Relaxed crystal structures

NaAg2Cl3 (I4/mmm), relaxed in r2SCAN:
{"group": "I4/mmm", "cell": {"a": 3.933, "c": 16.691}, "sites": [["Na", "2a", 0, 0, 0], ["Ag", "4e", 0, 0, 0.3335], ["Cl", "2b", 0, 0, 0.5], ["Cl", "4e", 0, 0, 0.1677]]}

KAgCl2 (R-3m), relaxed in r2SCAN:
{"group": "R-3m", "cell": {"a": 4.2, "c": 19.995}, "sites": [["Ag", "3a", 0, 0, 0], ["K", "3b", 0, 0, 0.5], ["Cl", "6c", 0, 0, 0.2618]]}

Ag2PdCl4 (P4/mmm), relaxed in r2SCAN:
{"group": "P4/mmm", "cell": {"a": 6.714, "c": 3.513}, "sites": [["Pd", "1a", 0, 0, 0], ["Ag", "2e", 0, 0.5, 0.5], ["Cl", "4j", 0.2428, 0.2428, 0]]}

AgMgCl3 (Cmcm), relaxed in r2SCAN:
{"group": "Cmcm", "cell": {"a": 3.622, "b": 12.188, "c": 9.409}, "sites": [["Mg", "4a", 0, 0, 0], ["Ag", "4c", 0, 0.2511, 0.25], ["Cl", "4c", 0, 0.9184, 0.25], ["Cl", "8f", 0, 0.6321, 0.0635]]}

AgCaCl3 (Cmcm), relaxed in r2SCAN:
{"group": "Cmcm", "cell": {"a": 3.886, "b": 12.369, "c": 9.981}, "sites": [["Ca", "4a", 0, 0, 0], ["Ag", "4c", 0, 0.2455, 0.25], ["Cl", "4c", 0, 0.9021, 0.25], ["Cl", "8f", 0, 0.6401, 0.0757]]}

Ag3BrCl2 (P-3m1), relaxed in r2SCAN:
{"group": "P-3m1", "cell": {"a": 3.988, "c": 9.697}, "sites": [["Br", "1a", 0, 0, 0], ["Ag", "2d", "1/3", "2/3", 0.177], ["Cl", "2d", "2/3", "1/3", 0.3394], ["Ag", "1b", 0, 0, 0.5]]}

KNaAg2Cl4 (P4/mmm), relaxed in r2SCAN:
{"group": "P4/mmm", "cell": {"a": 5.752, "c": 5.729}, "sites": [["K", "1a", 0, 0, 0], ["Na", "1c", 0.5, 0.5, 0], ["Ag", "2e", 0, 0.5, 0.5], ["Cl", "2f", 0, 0.5, 0], ["Cl", "1b", 0, 0, 0.5], ["Cl", "1d", 0.5, 0.5, 0.5]]}

KNaAg2Cl4 (Pmmm), relaxed in r2SCAN:
{"group": "Pmmm", "cell": {"a": 5.77, "b": 3.989, "c": 8.141}, "sites": [["K", "1a", 0, 0, 0], ["Na", "1c", 0, 0, 0.5], ["Ag", "2t", 0.5, 0.5, 0.2559], ["Cl", "1b", 0.5, 0, 0], ["Cl", "1d", 0.5, 0, 0.5], ["Cl", "2r", 0, 0.5, 0.2735]]}

NaTlAg2Cl4 (Pmmm), relaxed in r2SCAN:
{"group": "Pmmm", "cell": {"a": 5.886, "b": 3.953, "c": 8.346}, "sites": [["Tl", "1a", 0, 0, 0], ["Na", "1c", 0, 0, 0.5], ["Ag", "2t", 0.5, 0.5, 0.259], ["Cl", "1b", 0.5, 0, 0], ["Cl", "1d", 0.5, 0, 0.5], ["Cl", "2r", 0, 0.5, 0.2827]]}

KNa2Ag2Cl5 (Immm), relaxed in r2SCAN:
{"group": "Immm", "cell": {"a": 5.784, "b": 4.008, "c": 20.064}, "sites": [["K", "2a", 0, 0, 0], ["Ag", "4i", 0, 0, 0.3995], ["Na", "4i", 0, 0, 0.2052], ["Cl", "2b", 0, 0.5, 0.5], ["Cl", "4j", 0.5, 0, 0.3873], ["Cl", "4j", 0.5, 0, 0.1959]]}

KNa2Ag2Cl5 (I4/mmm), relaxed in r2SCAN:
{"group": "I4/mmm", "cell": {"a": 4.069, "c": 28.21}, "sites": [["K", "2a", 0, 0, 0], ["Na", "4e", 0, 0, 0.2013], ["Ag", "4e", 0, 0, 0.3982], ["Cl", "2b", 0, 0, 0.5], ["Cl", "4e", 0, 0, 0.1056], ["Cl", "4e", 0, 0, 0.3]]}

KNa2Ag2Cl5 (I4/mmm), relaxed in PBEsol:
{"group": "I4/mmm", "cell": {"a": 4.023, "c": 27.868}, "sites": [["K", "2a", 0, 0, 0], ["Na", "4e", 0, 0, 0.201], ["Ag", "4e", 0, 0, 0.3992], ["Cl", "2b", 0, 0, 0.5], ["Cl", "4e", 0, 0, 0.105], ["Cl", "4e", 0, 0, 0.3012]]}
